Relaxed structures from a DFT study of S on W's site at the coherent twin boundary on (112) in W (Im-3m)

They can include metastable forms and reference structures, such as a clean host or a free molecule. Learned potentials proposed many of the starting structures, and made any amorphous part.

A guest at one site (SW167), relaxed in r2SCAN with the slip held:
168
Lattice="0 -8.9631 0 8.2331 4.4815 0 0 0 36.4246" pbc="T T T"
W 0.918 -6.722 1.22
W 3.666 -6.722 1.222
W 0.921 -2.241 1.223
W 3.666 -2.241 1.222
W 6.412 -2.241 1.225
W 6.411 2.241 1.221
W 0.009 -4.481 2.521
W 2.752 -4.48 2.515
W 5.499 -4.477 2.514
W 0.009 -0.001 2.521
W 2.752 -0.001 2.515
W 5.499 -0.004 2.514
W 1.832 -6.722 3.809
W 1.84 -2.241 3.816
W 4.584 -2.241 3.82
W 7.335 -2.241 3.826
W 4.587 2.241 3.811
W 7.327 2.241 3.81
W 0.922 -4.485 5.107
W 3.673 -4.479 5.088
W 6.418 -4.474 5.103
W 0.922 0.003 5.107
W 3.673 -0.003 5.088
W 6.418 -0.008 5.103
W 2.764 -6.722 6.35
W 2.731 -2.241 6.41
W 5.486 -2.241 6.403
W 5.488 2.241 6.39
W 8.227 2.241 6.394
W 0.027 -6.722 6.49
W 1.808 -4.487 7.652
W 4.551 -4.49 7.654
W 7.277 -4.504 7.669
W 1.808 0.005 7.652
W 4.551 0.009 7.654
W 7.277 0.022 7.669
S 1.14 -6.722 9.022
W 3.603 -6.722 9.022
W 0.858 -2.241 9.022
W 3.656 -2.241 9.022
W 6.342 -2.241 9.022
W 6.351 2.241 9.022
W 1.808 -4.487 10.392
W 4.551 -4.49 10.391
W 7.277 -4.504 10.376
W 1.808 0.005 10.392
W 4.551 0.009 10.391
W 7.277 0.022 10.376
W 0.027 -6.722 11.555
W 2.731 -2.241 11.635
W 5.486 -2.241 11.642
W 2.764 -6.722 11.695
W 5.488 2.241 11.655
W 8.227 2.241 11.651
W 0.922 -4.485 12.937
W 6.418 -4.474 12.942
W 0.922 0.003 12.937
W 6.418 -0.008 12.942
W 3.673 -4.479 12.956
W 3.673 -0.003 12.956
W 1.832 -6.722 14.236
W 1.84 -2.241 14.228
W 4.584 -2.241 14.225
W 7.335 -2.241 14.219
W 4.587 2.241 14.233
W 7.327 2.241 14.235
W 0.009 -4.481 15.524
W 2.752 -4.48 15.53
W 5.499 -4.477 15.53
W 0.009 -0.001 15.524
W 2.752 -0.001 15.53
W 5.499 -0.004 15.53
W 0.918 -6.722 16.825
W 3.666 -6.722 16.822
W 0.921 -2.241 16.822
W 3.666 -2.241 16.823
W 6.412 -2.241 16.819
W 6.411 2.241 16.824
W 1.835 -4.482 18.119
W 4.58 -4.481 18.119
W 7.324 -4.482 18.119
W 1.835 0 18.119
W 4.58 -0.001 18.119
W 7.324 0 18.119
W 0.003 -6.722 19.413
W 2.748 -6.722 19.416
W 0.004 -2.241 19.414
W 2.748 -2.241 19.415
W 5.493 -2.241 19.415
W 5.492 2.241 19.416
W 0.915 -4.482 20.712
W 3.66 -4.482 20.712
W 6.405 -4.482 20.712
W 0.915 0 20.712
W 3.66 0 20.712
W 6.405 0.001 20.712
W 1.826 -6.722 22.009
W 1.826 -2.241 22.009
W 4.571 -2.241 22.008
W 7.315 -2.241 22.01
W 4.57 2.241 22.009
W 7.315 2.241 22.009
W 2.735 -4.482 23.296
W 5.479 -4.482 23.297
W 8.224 -4.481 23.297
W 2.735 0 23.296
W 5.479 0 23.297
W 8.224 0 23.297
W 0.914 -6.722 24.598
W 3.658 -6.722 24.598
W 0.914 -2.241 24.597
W 3.659 -2.241 24.598
W 6.403 -2.241 24.597
W 6.403 2.241 24.597
W 1.82 -4.481 25.864
W 4.564 -4.482 25.862
W 7.308 -4.482 25.863
W 1.82 0 25.864
W 4.564 0 25.862
W 7.308 0 25.863
W 0 -6.722 27.235
W 2.746 -6.722 27.235
W 0.001 -2.241 27.235
W 2.745 -2.241 27.235
W 5.49 -2.241 27.235
W 5.489 2.241 27.235
W 1.82 -4.481 28.605
W 4.564 -4.482 28.607
W 7.308 -4.482 28.606
W 1.82 0 28.605
W 4.564 0 28.607
W 7.308 0 28.606
W 0.914 -6.722 29.871
W 3.658 -6.722 29.872
W 0.914 -2.241 29.872
W 3.659 -2.241 29.872
W 6.403 -2.241 29.872
W 6.403 2.241 29.872
W 2.735 -4.482 31.173
W 5.479 -4.482 31.173
W 8.224 -4.481 31.172
W 2.735 0 31.173
W 5.479 0 31.173
W 8.224 0 31.172
W 1.826 -6.722 32.461
W 1.826 -2.241 32.461
W 4.571 -2.241 32.461
W 7.315 -2.241 32.46
W 4.57 2.241 32.461
W 7.315 2.241 32.46
W 0.915 -4.482 33.758
W 3.66 -4.482 33.758
W 6.405 -4.482 33.757
W 0.915 0 33.758
W 3.66 0 33.758
W 6.405 0.001 33.757
W 0.003 -6.722 35.056
W 2.748 -6.722 35.054
W 0.004 -2.241 35.055
W 2.748 -2.241 35.054
W 5.493 -2.241 35.055
W 5.492 2.241 35.053
W 1.835 -4.482 36.35
W 1.835 0 36.35
W 4.58 -4.481 36.35
W 7.324 -4.482 36.35
W 4.58 -0.001 36.35
W 7.324 0 36.35

A guest at one site (SW167), relaxed in r2SCAN with the slip held:
168
Lattice="0 -8.9631 0 8.2331 4.4815 0 0 0 36.4246" pbc="T T T"
W 0.916 -6.723 1.229
W 3.66 -6.722 1.224
W 0.916 -2.241 1.229
W 3.66 -2.241 1.224
W 6.407 -2.242 1.226
W 6.407 2.242 1.226
W 0.004 -4.482 2.517
W 2.745 -4.482 2.521
W 5.491 -4.482 2.523
W 0.007 0 2.523
W 2.744 0 2.511
W 5.495 0 2.521
W 1.832 -6.725 3.83
W 1.832 -2.238 3.83
W 4.577 -2.247 3.809
W 7.323 -2.245 3.817
W 4.577 2.247 3.809
W 7.323 2.245 3.817
W 0.923 -4.482 5.1
W 3.661 -4.482 5.1
W 6.405 -4.482 5.1
W 3.699 0 5.056
W 6.423 0 5.101
W 0.933 0 5.159
W 2.72 -6.745 6.424
W 2.72 -2.219 6.424
W 5.458 -2.231 6.398
W 8.186 -2.229 6.411
W 5.458 2.231 6.398
W 8.186 2.229 6.411
S 2.054 0 7.445
W 1.818 -4.482 7.646
W 4.599 -4.482 7.645
W 7.292 -4.482 7.642
W 4.522 0 7.656
W 7.293 0 7.66
W 0.895 -6.69 9.027
W 3.655 -6.656 9.05
W 0.895 -2.273 9.027
W 3.655 -2.307 9.05
W 6.392 -2.239 9.029
W 6.392 2.239 9.029
W 1.85 0 10.245
W 1.828 -4.482 10.389
W 4.578 -4.482 10.383
W 7.342 -4.482 10.381
W 4.592 0 10.375
W 7.336 0 10.393
W 0.006 -6.727 11.642
W 2.747 -6.728 11.647
W 0.006 -2.236 11.642
W 2.747 -2.235 11.647
W 5.498 -2.24 11.657
W 5.498 2.24 11.657
W 0.927 -4.482 12.948
W 3.668 -4.482 12.944
W 6.414 -4.482 12.948
W 0.934 0 12.909
W 3.664 0 12.918
W 6.417 0 12.948
W 1.841 -6.725 14.227
W 1.841 -2.238 14.227
W 4.584 -2.238 14.234
W 7.331 -2.244 14.234
W 4.584 2.238 14.234
W 7.331 2.244 14.234
W 0.004 -4.482 15.53
W 2.749 -4.482 15.528
W 5.493 -4.482 15.526
W 0.006 0 15.524
W 2.745 0 15.524
W 5.491 0 15.524
W 0.917 -6.723 16.824
W 3.661 -6.723 16.823
W 0.917 -2.24 16.824
W 3.661 -2.24 16.823
W 6.406 -2.241 16.825
W 6.406 2.241 16.825
W 1.829 -4.482 18.12
W 4.573 -4.482 18.12
W 7.317 -4.482 18.118
W 1.83 0 18.117
W 4.573 0 18.119
W 7.316 0 18.119
W 2.741 -6.723 19.417
W 2.741 -2.24 19.417
W 5.485 -2.24 19.417
W 8.23 -2.241 19.417
W 5.485 2.24 19.417
W 8.23 2.241 19.417
W 0.908 -4.482 20.712
W 3.653 -4.482 20.712
W 6.398 -4.482 20.713
W 0.908 0 20.713
W 3.652 0 20.712
W 6.397 0 20.713
W 1.82 -6.722 22.011
W 1.82 -2.241 22.011
W 4.564 -2.241 22.01
W 7.309 -2.241 22.01
W 4.564 2.241 22.01
W 7.309 2.241 22.01
W 2.73 -4.482 23.298
W 5.475 -4.482 23.298
W 8.219 -4.482 23.298
W 2.73 0 23.298
W 5.474 0 23.298
W 8.219 0 23.298
W 0.912 -6.722 24.6
W 3.656 -6.722 24.6
W 0.912 -2.241 24.6
W 3.656 -2.241 24.6
W 6.4 -2.241 24.599
W 6.4 2.241 24.599
W 1.819 -4.482 25.865
W 4.563 -4.482 25.866
W 7.308 -4.482 25.865
W 1.82 0 25.865
W 4.563 0 25.865
W 7.307 0 25.865
W 0.011 -6.723 27.237
W 2.756 -6.722 27.237
W 0.011 -2.24 27.237
W 2.756 -2.241 27.237
W 5.501 -2.24 27.238
W 5.501 2.24 27.238
W 1.826 -4.482 28.608
W 4.57 -4.482 28.608
W 7.314 -4.482 28.609
W 1.825 0 28.609
W 4.571 0 28.608
W 7.315 0 28.609
W 0.918 -6.722 29.874
W 3.662 -6.722 29.874
W 0.918 -2.241 29.874
W 3.662 -2.241 29.874
W 6.406 -2.241 29.874
W 6.406 2.241 29.874
W 2.737 -4.482 31.176
W 5.481 -4.482 31.176
W 8.226 -4.482 31.176
W 2.736 0 31.175
W 5.48 0 31.175
W 8.225 0 31.176
W 1.825 -6.723 32.464
W 1.825 -2.24 32.464
W 4.57 -2.241 32.464
W 7.314 -2.241 32.463
W 4.57 2.241 32.464
W 7.314 2.241 32.463
W 0.913 -4.482 33.762
W 3.657 -4.482 33.761
W 6.403 -4.482 33.761
W 0.913 0 33.76
W 3.657 0 33.761
W 6.402 0 33.761
W 0.001 -6.723 35.058
W 2.744 -6.723 35.058
W 0.001 -2.241 35.058
W 2.744 -2.24 35.058
W 5.489 -2.241 35.058
W 5.489 2.241 35.058
W 1.831 -4.482 36.355
W 4.576 -4.482 36.354
W 7.32 -4.482 36.355
W 1.83 0 36.355
W 4.575 0 36.353
W 7.32 0 36.353

A guest at one site (SW167), relaxed in r2SCAN with the slip held:
168
Lattice="0 -8.9631 0 8.2331 4.4815 0 0 0 36.4246" pbc="T T T"
S 0.657 -6.722 0.968
W 3.678 -6.722 1.217
W 0.925 -2.241 1.219
W 3.666 -2.241 1.215
W 6.423 -2.241 1.209
W 6.381 2.241 1.21
W 0.01 -4.488 2.498
W 2.77 -4.488 2.521
W 5.514 -4.471 2.512
W 0.01 0.006 2.498
W 2.77 0.006 2.521
W 5.514 -0.011 2.512
W 1.848 -6.722 3.818
W 1.848 -2.241 3.802
W 4.577 -2.241 3.794
W 7.336 -2.241 3.836
W 4.591 2.241 3.8
W 7.338 2.241 3.786
W 0.93 -4.481 5.08
W 3.681 -4.476 5.093
W 6.419 -4.482 5.093
W 0.93 -0.001 5.08
W 3.681 -0.006 5.093
W 6.419 0.001 5.093
W -0.001 -6.722 6.4
W 2.742 -6.722 6.371
W 0.007 -2.241 6.378
W 2.752 -2.241 6.387
W 5.497 -2.241 6.384
W 5.496 2.241 6.376
W 1.838 -4.48 7.645
W 4.58 -4.486 7.649
W 1.838 -0.001 7.645
W 4.58 0.004 7.649
W 7.328 -4.484 7.653
W 7.328 0.002 7.653
W 0.908 -6.722 9.019
W 3.651 -6.722 9.015
W 0.907 -2.241 9.018
W 3.649 -2.241 9.02
W 6.393 -2.241 9.019
W 6.394 2.241 9.02
W 1.839 -4.481 10.39
W 4.584 -4.481 10.391
W 7.328 -4.481 10.391
W 1.839 -0.001 10.39
W 4.584 0 10.391
W 7.328 0 10.391
W 0.002 -6.722 11.655
W 2.747 -6.722 11.652
W 0.002 -2.241 11.654
W 2.746 -2.241 11.654
W 5.491 -2.241 11.655
W 5.49 2.241 11.653
W 0.929 -4.482 12.955
W 3.673 -4.482 12.955
W 6.417 -4.482 12.956
W 0.929 0 12.955
W 3.673 0 12.955
W 6.417 0 12.956
W 1.839 -6.722 14.242
W 1.838 -2.241 14.242
W 4.583 -2.241 14.242
W 7.327 -2.241 14.242
W 4.583 2.241 14.241
W 7.327 2.241 14.242
W 0.005 -4.482 15.539
W 2.75 -4.481 15.538
W 5.494 -4.481 15.539
W 0.005 0 15.539
W 2.75 0 15.538
W 5.494 0 15.539
W 0.918 -6.722 16.833
W 3.661 -6.722 16.833
W 0.917 -2.241 16.833
W 3.661 -2.241 16.834
W 6.406 -2.241 16.834
W 6.406 2.241 16.834
W 1.83 -4.482 18.129
W 4.574 -4.482 18.129
W 7.319 -4.481 18.129
W 1.83 0 18.129
W 4.574 0 18.129
W 7.319 0 18.129
W 2.743 -6.722 19.424
W 2.743 -2.241 19.424
W 5.487 -2.241 19.424
W 8.231 -2.241 19.424
W 5.487 2.241 19.424
W 8.232 2.241 19.424
W 0.91 -4.481 20.719
W 3.654 -4.481 20.719
W 6.399 -4.482 20.719
W 0.91 0 20.719
W 3.654 0 20.719
W 6.399 0 20.719
W 1.821 -6.722 22.016
W 1.821 -2.241 22.016
W 4.565 -2.241 22.016
W 7.31 -2.241 22.016
W 4.565 2.241 22.016
W 7.31 2.241 22.016
W 2.731 -4.482 23.303
W 5.476 -4.481 23.302
W 8.22 -4.481 23.303
W 2.731 0 23.303
W 5.476 0 23.302
W 8.22 0 23.303
W 0.912 -6.722 24.603
W 3.657 -6.722 24.603
W 0.912 -2.241 24.603
W 3.657 -2.241 24.603
W 6.401 -2.241 24.603
W 6.401 2.241 24.603
W 1.819 -4.482 25.867
W 4.563 -4.482 25.867
W 7.307 -4.482 25.867
W 1.819 0 25.867
W 4.563 0 25.867
W 7.307 0.001 25.867
W 0.01 -6.722 27.238
W 2.752 -6.722 27.237
W 0.008 -2.241 27.24
W 2.753 -2.241 27.239
W 5.498 -2.241 27.239
W 5.497 2.241 27.239
W 1.824 -4.481 28.609
W 4.569 -4.482 28.606
W 7.313 -4.483 28.609
W 1.824 0 28.609
W 4.569 0 28.606
W 7.313 0.001 28.609
W 0.913 -6.722 29.874
W 3.66 -6.722 29.875
W 0.917 -2.241 29.876
W 3.66 -2.241 29.874
W 6.403 -2.241 29.873
W 6.404 2.241 29.875
W 2.736 -4.482 31.173
W 5.48 -4.481 31.174
W 8.226 -4.482 31.174
W 2.736 0 31.173
W 5.48 -0.001 31.174
W 8.226 0 31.174
W 1.822 -6.722 32.457
W 1.825 -2.241 32.467
W 4.563 -2.241 32.466
W 7.311 -2.241 32.455
W 4.567 2.241 32.465
W 7.315 2.241 32.459
W 0.919 -4.483 33.765
W 3.659 -4.478 33.753
W 6.4 -4.48 33.75
W 0.919 0.001 33.765
W 3.659 -0.003 33.753
W 6.4 -0.001 33.75
W 2.783 -6.722 35.037
W 8.226 -2.241 35.046
W 5.501 2.241 35.045
W 8.229 2.241 35.047
W 2.734 -2.241 35.068
W 5.484 -2.241 35.058
W 4.562 -4.481 36.347
W 7.299 -4.517 36.335
W 4.562 -0.001 36.347
W 7.299 0.036 36.335
W 1.822 -4.499 36.353
W 1.822 0.018 36.353

A guest at one site (SW167), relaxed in r2SCAN with the slip held:
168
Lattice="0 -8.9631 0 8.2331 4.4815 0 0 0 36.4246" pbc="T T T"
W 0.918 -6.721 1.203
W 3.68 -6.706 1.219
W 3.68 -2.258 1.219
W 0.918 -2.242 1.203
W 6.42 -2.247 1.209
W 6.42 2.247 1.209
W 0.009 -4.482 2.488
W 2.754 -4.482 2.504
W 5.483 -4.482 2.5
W 8.223 -4.482 2.52
W 2.744 0 2.491
W 5.491 0 2.492
W 1.833 -6.724 3.786
W 1.833 -2.239 3.786
W 4.583 -2.243 3.8
W 7.322 -2.238 3.801
W 4.583 2.243 3.8
W 7.322 2.238 3.801
W 0.926 -4.482 5.075
W 3.668 -4.482 5.084
W 6.417 -4.482 5.077
W 0.923 0 5.088
W 3.667 0 5.066
W 6.415 0 5.073
W 2.741 -6.722 6.377
W 2.741 -2.241 6.377
W 5.485 -2.239 6.381
W 8.231 -2.241 6.383
W 5.485 2.239 6.381
W 8.231 2.241 6.383
W 1.834 -4.482 7.642
W 4.579 -4.482 7.646
W 7.323 -4.482 7.644
W 1.84 0 7.639
W 4.578 0 7.644
W 7.324 0 7.645
W 0.904 -6.724 9.016
W 3.648 -6.722 9.017
W 0.904 -2.24 9.016
W 3.648 -2.241 9.017
W 6.393 -2.24 9.017
W 6.393 2.24 9.017
W 1.838 -4.482 10.388
W 4.582 -4.482 10.388
W 7.326 -4.482 10.388
W 1.838 0 10.387
W 4.583 0 10.387
W 7.328 0 10.388
W 0.001 -6.722 11.652
W 2.746 -6.722 11.652
W 0.001 -2.241 11.652
W 2.746 -2.241 11.652
W 5.49 -2.241 11.652
W 5.49 2.241 11.652
W 0.927 -4.482 12.953
W 3.671 -4.482 12.953
W 6.416 -4.482 12.953
W 0.928 0 12.953
W 3.672 0 12.953
W 6.416 0 12.953
W 1.838 -6.722 14.24
W 1.838 -2.241 14.24
W 4.582 -2.241 14.24
W 7.326 -2.241 14.241
W 4.582 2.241 14.24
W 7.326 2.241 14.241
W 0.005 -4.482 15.537
W 2.749 -4.482 15.538
W 5.493 -4.482 15.538
W 0.005 0 15.537
W 2.749 0 15.537
W 5.494 0 15.537
W 0.917 -6.722 16.833
W 3.661 -6.722 16.833
W 0.917 -2.241 16.833
W 3.661 -2.241 16.833
W 6.405 -2.241 16.833
W 6.405 2.241 16.833
W 1.83 -4.482 18.128
W 4.574 -4.482 18.128
W 7.318 -4.482 18.128
W 1.83 0 18.128
W 4.574 0 18.129
W 7.318 0 18.129
W 2.742 -6.722 19.424
W 2.742 -2.241 19.424
W 5.487 -2.241 19.424
W 8.231 -2.241 19.424
W 5.487 2.241 19.424
W 8.231 2.241 19.424
W 0.91 -4.482 20.719
W 3.654 -4.482 20.72
W 6.399 -4.482 20.72
W 0.91 0 20.72
W 3.654 0 20.72
W 6.399 0 20.719
W 1.822 -6.722 22.017
W 1.822 -2.241 22.017
W 4.566 -2.241 22.016
W 7.31 -2.241 22.017
W 4.566 2.241 22.016
W 7.31 2.241 22.017
W 2.732 -4.482 23.304
W 5.476 -4.482 23.304
W 8.22 -4.482 23.304
W 2.732 0 23.304
W 5.476 0 23.304
W 8.221 0 23.304
W 0.913 -6.722 24.605
W 3.658 -6.722 24.605
W 0.913 -2.241 24.605
W 3.658 -2.241 24.605
W 6.403 -2.241 24.605
W 6.403 2.241 24.605
W 1.821 -4.482 25.869
W 4.564 -4.482 25.869
W 7.31 -4.482 25.87
W 1.821 0 25.87
W 4.566 0 25.869
W 7.31 0 25.869
W 0.012 -6.722 27.24
W 2.755 -6.724 27.241
W 0.012 -2.241 27.24
W 2.755 -2.24 27.241
W 5.5 -2.241 27.24
W 5.5 2.241 27.24
W 1.826 -4.482 28.615
W 4.569 -4.482 28.612
W 7.314 -4.482 28.613
W 1.819 0 28.618
W 4.57 0 28.613
W 7.313 0 28.611
W 0.918 -6.722 29.88
W 3.662 -6.722 29.874
W 0.918 -2.241 29.88
W 3.662 -2.241 29.874
W 6.408 -2.243 29.876
W 6.408 2.243 29.876
W 2.733 -4.482 31.182
W 5.477 -4.482 31.184
W 8.225 -4.482 31.191
W 2.736 0 31.169
W 5.476 0 31.18
W 8.224 0 31.173
W 1.827 -6.724 32.471
W 1.827 -2.239 32.471
W 4.57 -2.243 32.456
W 7.309 -2.239 32.457
W 4.57 2.243 32.456
W 7.309 2.239 32.457
W 3.669 0 33.737
W 0.905 -4.482 33.753
W 3.65 -4.482 33.769
W 6.401 -4.482 33.765
W 0.916 0 33.766
W 6.41 0 33.757
W 5.472 -2.235 35.048
W 8.212 -2.224 35.038
W 5.472 2.235 35.048
W 8.212 2.224 35.038
W 2.741 -6.721 35.054
W 2.741 -2.242 35.054
W 1.83 -4.482 36.341
W 4.595 -4.482 36.342
W 7.331 -4.482 36.339
S 1.83 0 36.341
W 4.561 0 36.343
W 7.297 0 36.339

A guest at one site (SW167), relaxed in r2SCAN with the slip held:
168
Lattice="0 -8.9631 0 8.2331 4.4815 0 0 0 36.4246" pbc="T T T"
W 0.909 -6.739 1.21
W 3.655 -6.739 1.211
W 0.912 -2.256 1.21
W 3.655 -2.256 1.21
W 6.401 -2.257 1.211
W 6.401 2.225 1.208
W 0.003 -4.494 2.509
W 2.745 -4.493 2.5
W 5.489 -4.49 2.498
W 0.001 -0.011 2.505
W 2.744 -0.014 2.503
W 5.491 -0.017 2.503
W 1.833 -6.729 3.803
W 1.834 -2.249 3.804
W 4.579 -2.245 3.803
W 7.329 -2.247 3.816
W 4.579 2.232 3.798
W 7.321 2.235 3.793
W 0.926 -4.48 5.09
W 3.674 -4.479 5.079
W 6.411 -4.477 5.08
W 0.925 0.007 5.085
W 3.671 -0.001 5.08
W 6.418 -0.001 5.087
W 0.026 -6.696 6.433
W 2.761 -6.691 6.373
W 0.003 -2.225 6.379
W 2.743 -2.233 6.392
W 5.495 -2.223 6.392
W 5.493 2.25 6.373
W 7.28 -4.508 7.619
W 1.858 0.025 7.631
W 4.581 0.037 7.645
W 1.832 -4.46 7.662
W 4.568 -4.45 7.654
W 7.329 0.057 7.656
S 0.496 -7.382 9.017
W 3.673 -6.653 9.017
W 0.901 -2.199 9.017
W 3.672 -2.157 9.017
W 6.405 -2.153 9.017
W 6.367 2.296 9.017
W 1.832 -4.46 10.372
W 4.568 -4.45 10.38
W 7.28 -4.508 10.415
W 1.858 0.025 10.403
W 4.581 0.037 10.389
W 7.329 0.057 10.378
W 0.026 -6.696 11.601
W 2.743 -2.233 11.643
W 5.495 -2.223 11.642
W 2.761 -6.691 11.662
W 0.003 -2.225 11.655
W 5.493 2.25 11.661
W 0.926 -4.48 12.944
W 0.925 0.007 12.949
W 6.418 -0.001 12.947
W 3.674 -4.479 12.955
W 6.411 -4.477 12.954
W 3.671 -0.001 12.954
W 1.833 -6.729 14.231
W 1.834 -2.249 14.231
W 4.579 -2.245 14.231
W 7.329 -2.247 14.218
W 4.579 2.232 14.236
W 7.321 2.235 14.242
W 0.003 -4.494 15.525
W 2.745 -4.493 15.534
W 5.489 -4.49 15.536
W 0.001 -0.011 15.529
W 2.744 -0.014 15.531
W 5.491 -0.017 15.531
W 0.909 -6.739 16.824
W 3.655 -6.739 16.823
W 0.912 -2.256 16.824
W 3.655 -2.256 16.824
W 6.401 -2.257 16.823
W 6.401 2.225 16.826
W 1.824 -4.499 18.12
W 4.569 -4.498 18.121
W 7.313 -4.499 18.121
W 1.824 -0.016 18.12
W 4.569 -0.017 18.12
W 7.313 -0.017 18.12
W 2.737 -6.738 19.415
W 2.738 -2.257 19.415
W 5.482 -2.257 19.414
W 8.226 -2.257 19.414
W 5.482 2.225 19.416
W 8.227 2.225 19.415
W 0.907 -4.494 20.711
W 3.651 -4.494 20.711
W 6.396 -4.494 20.711
W 0.907 -0.012 20.711
W 3.652 -0.013 20.711
W 6.397 -0.012 20.711
W 1.821 -6.729 22.007
W 1.821 -2.247 22.007
W 4.566 -2.247 22.007
W 7.31 -2.247 22.008
W 4.566 2.234 22.007
W 7.31 2.234 22.007
W 2.735 -4.479 23.294
W 5.48 -4.479 23.295
W 8.224 -4.479 23.295
W 2.736 0.002 23.294
W 5.479 0.002 23.295
W 8.224 0.002 23.295
W 0.922 -6.709 24.595
W 3.666 -6.71 24.595
W 0.922 -2.228 24.595
W 3.666 -2.228 24.595
W 6.411 -2.228 24.595
W 6.411 2.254 24.595
W 1.835 -4.454 25.859
W 4.579 -4.455 25.858
W 7.323 -4.455 25.859
W 1.835 0.027 25.859
W 4.579 0.027 25.858
W 7.323 0.027 25.859
W 0.038 -6.67 27.229
W 2.783 -6.669 27.229
W 0.038 -2.188 27.229
W 2.783 -2.189 27.229
W 5.527 -2.189 27.229
W 5.526 2.293 27.229
W 1.835 -4.454 28.6
W 4.579 -4.455 28.601
W 7.323 -4.455 28.6
W 1.835 0.027 28.6
W 4.579 0.027 28.601
W 7.323 0.027 28.6
W 0.922 -6.709 29.864
W 3.666 -6.71 29.864
W 0.922 -2.228 29.864
W 3.666 -2.228 29.864
W 6.411 -2.228 29.864
W 6.411 2.254 29.864
W 2.735 -4.479 31.165
W 5.48 -4.479 31.164
W 8.224 -4.479 31.164
W 2.736 0.002 31.165
W 5.479 0.002 31.164
W 8.224 0.002 31.164
W 1.821 -6.729 32.452
W 1.821 -2.247 32.452
W 4.566 -2.247 32.452
W 7.31 -2.247 32.451
W 4.566 2.234 32.452
W 7.31 2.234 32.452
W 0.907 -4.494 33.748
W 3.651 -4.494 33.747
W 6.396 -4.494 33.747
W 0.907 -0.012 33.748
W 3.652 -0.013 33.748
W 6.397 -0.012 33.748
W 2.737 -6.738 35.043
W 2.738 -2.257 35.044
W 5.482 -2.257 35.045
W 8.226 -2.257 35.045
W 5.482 2.225 35.043
W 8.227 2.225 35.044
W 1.824 -4.499 36.339
W 4.569 -4.498 36.338
W 7.313 -4.499 36.338
W 1.824 -0.016 36.338
W 4.569 -0.017 36.339
W 7.313 -0.017 36.339
